Relaxed structures: Zr6CO

One point defect at a time was put into Zr6CO: Zr vacancy (next to 2 O); C interstitial. The perfect cell has 32 atoms. Its lattice was held, and the atoms relaxed.

Zr6CO (R32), relaxed in r2SCAN:
{"group": "R32", "cell": {"a": 5.694, "c": 31.762}, "sites": [["C", "6c", 0, 0, 0.2908], ["O", "6c", 0, 0, 0.126], ["Zr", "9d", 0, 0.3444, 0], ["Zr", "9e", 0, 0.3445, 0.5], ["Zr", "18f", 0.0029, 0.6551, 0.4173]]}

Zr6CO (R32), relaxed in PBEsol:
{"group": "R32", "cell": {"a": 5.629, "c": 31.407}, "sites": [["C", "6c", 0, 0, 0.2909], ["O", "6c", 0, 0, 0.126], ["Zr", "9d", 0, 0.3428, 0], ["Zr", "9e", 0, 0.3431, 0.5], ["Zr", "18f", 0.002, 0.6562, 0.4173]]}

Zr6CO (R32), relaxed in r2SCAN+D3(BJ):
{"group": "R32", "cell": {"a": 5.668, "c": 31.609}, "sites": [["C", "6c", 0, 0, 0.2908], ["O", "6c", 0, 0, 0.126], ["Zr", "9d", 0, 0.3433, 0], ["Zr", "9e", 0, 0.3435, 0.5], ["Zr", "18f", 0.0027, 0.6561, 0.4173]]}

A neutral Zr vacancy (next to 2 O) in Zr6CO (R32), 32-atom cell, relaxed in r2SCAN:
{"group": "C2", "cell": {"a": 9.863, "b": 5.694, "c": 21.428, "beta": 98.83}, "sites": [["C", "4c", 0.1057, 0.7572, 0.3156], ["C", "4c", 0.1085, 0.2553, 0.8125], ["O", "4c", 0.186, 0.2536, 0.0614], ["O", "4c", 0.208, 0.7582, 0.5618], ["Zr", "2a", 0, 0.0977, 0], ["Zr", "4c", 0.0371, 0.4051, 0.1246], ["Zr", "4c", 0.0399, 0.8892, 0.6195], ["Zr", "4c", 0.0738, 0.0795, 0.2513], ["Zr", "4c", 0.079, 0.5811, 0.7476], ["Zr", "4c", 0.1257, 0.4227, 0.3726], ["Zr", "4c", 0.1332, 0.9286, 0.8748], ["Zr", "4c", 0.1726, 0.5809, 0.9999], ["Zr", "4c", 0.1733, 0.0595, 0.5011], ["Zr", "4c", 0.2115, 0.4163, 0.6203], ["Zr", "4c", 0.2122, 0.9242, 0.1247], ["Zr", "4c", 0.2485, 0.5933, 0.2517]]}

A neutral Zr vacancy (next to 2 O) in Zr6CO (R32), 32-atom cell, relaxed in PBEsol:
{"group": "C2", "cell": {"a": 9.75, "b": 5.629, "c": 21.189, "beta": 98.82}, "sites": [["C", "4c", 0.1056, 0.7549, 0.3122], ["C", "4c", 0.1084, 0.2571, 0.8158], ["O", "4c", 0.1868, 0.7535, 0.5615], ["O", "4c", 0.203, 0.2564, 0.0618], ["Zr", "2b", 0, 0.5967, 0.5], ["Zr", "4c", 0.0381, 0.3897, 0.1191], ["Zr", "4c", 0.0393, 0.9074, 0.6247], ["Zr", "4c", 0.077, 0.0822, 0.2477], ["Zr", "4c", 0.0778, 0.5807, 0.7512], ["Zr", "4c", 0.1266, 0.92, 0.8727], ["Zr", "4c", 0.1314, 0.4279, 0.3749], ["Zr", "4c", 0.1718, 0.0816, 0.4999], ["Zr", "4c", 0.1747, 0.5614, 0.0009], ["Zr", "4c", 0.2081, 0.9148, 0.1191], ["Zr", "4c", 0.2132, 0.4246, 0.6249], ["Zr", "4c", 0.2485, 0.5929, 0.248]]}

A neutral Zr vacancy (next to 2 O) in Zr6CO (R32), 32-atom cell, relaxed in r2SCAN+D3(BJ):
{"group": "C2", "cell": {"a": 9.817, "b": 5.668, "c": 21.325, "beta": 98.83}, "sites": [["C", "4c", 0.1069, 0.2576, 0.8157], ["C", "4c", 0.1081, 0.7554, 0.3125], ["O", "4c", 0.1861, 0.7537, 0.5615], ["O", "4c", 0.2066, 0.2575, 0.0618], ["Zr", "2b", 0, 0.5967, 0.5], ["Zr", "4c", 0.0374, 0.9062, 0.6246], ["Zr", "4c", 0.0392, 0.3901, 0.1194], ["Zr", "4c", 0.0749, 0.5799, 0.7512], ["Zr", "4c", 0.0786, 0.0814, 0.2475], ["Zr", "4c", 0.1259, 0.922, 0.8728], ["Zr", "4c", 0.1325, 0.4278, 0.3748], ["Zr", "4c", 0.1722, 0.0815, 0.4999], ["Zr", "4c", 0.1729, 0.5605, 0.001], ["Zr", "4c", 0.2098, 0.916, 0.1199], ["Zr", "4c", 0.2119, 0.4238, 0.6247], ["Zr", "4c", 0.2492, 0.0917, 0.7518]]}

A neutral C interstitial in Zr6CO (R32), 32-atom cell, relaxed in r2SCAN:
{"group": "R3", "cell": {"a": 5.694, "c": 63.524}, "sites": [["C", "3a", 0, 0, 0.1455], ["C", "3a", 0, 0, 0.3545], ["C", "3a", 0, 0, 0.6453], ["C", "3a", 0, 0, 0.7298], ["C", "3a", 0, 0, 0.8546], ["O", "3a", 0, 0, 0.0629], ["O", "3a", 0, 0, 0.4369], ["O", "3a", 0, 0, 0.5629], ["O", "3a", 0, 0, 0.937], ["Zr", "9b", 0.0007, 0.6558, 0.9998], ["Zr", "9b", 0.0019, 0.6683, 0.4165], ["Zr", "9b", 0.002, 0.3353, 0.0423], ["Zr", "9b", 0.0023, 0.3447, 0.7915], ["Zr", "9b", 0.0028, 0.3475, 0.2913], ["Zr", "9b", 0.011, 0.6771, 0.8333], ["Zr", "9b", 0.0112, 0.6778, 0.5833], ["Zr", "9b", 0.0145, 0.3364, 0.542]]}

A neutral C interstitial in Zr6CO (R32), 32-atom cell, relaxed in PBEsol:
{"group": "R3", "cell": {"a": 5.629, "c": 62.814}, "sites": [["C", "3a", 0, 0, 0.1455], ["C", "3a", 0, 0, 0.3545], ["C", "3a", 0, 0, 0.6453], ["C", "3a", 0, 0, 0.7298], ["C", "3a", 0, 0, 0.8545], ["O", "3a", 0, 0, 0.0631], ["O", "3a", 0, 0, 0.437], ["O", "3a", 0, 0, 0.5629], ["O", "3a", 0, 0, 0.9369], ["Zr", "9b", 0, 0.6569, 0.2499], ["Zr", "9b", 0.0005, 0.6575, 0.9997], ["Zr", "9b", 0.0016, 0.6682, 0.4166], ["Zr", "9b", 0.0019, 0.3344, 0.0422], ["Zr", "9b", 0.002, 0.343, 0.7915], ["Zr", "9b", 0.002, 0.3455, 0.2912], ["Zr", "9b", 0.0095, 0.6755, 0.8334], ["Zr", "9b", 0.0125, 0.3354, 0.542]]}

A neutral C interstitial in Zr6CO (R32), 32-atom cell, relaxed in r2SCAN+D3(BJ):
{"group": "R3", "cell": {"a": 5.668, "c": 63.219}, "sites": [["C", "3a", 0, 0, 0.1455], ["C", "3a", 0, 0, 0.3545], ["C", "3a", 0, 0, 0.6453], ["C", "3a", 0, 0, 0.7298], ["C", "3a", 0, 0, 0.8546], ["O", "3a", 0, 0, 0.063], ["O", "3a", 0, 0, 0.437], ["O", "3a", 0, 0, 0.5629], ["O", "3a", 0, 0, 0.9369], ["Zr", "9b", 0.0006, 0.6569, 0.9998], ["Zr", "9b", 0.0017, 0.6683, 0.4166], ["Zr", "9b", 0.0019, 0.335, 0.0422], ["Zr", "9b", 0.0022, 0.3436, 0.7915], ["Zr", "9b", 0.0026, 0.3463, 0.2913], ["Zr", "9b", 0.0099, 0.676, 0.8333], ["Zr", "9b", 0.0102, 0.6769, 0.5832], ["Zr", "9b", 0.0133, 0.3361, 0.542]]}
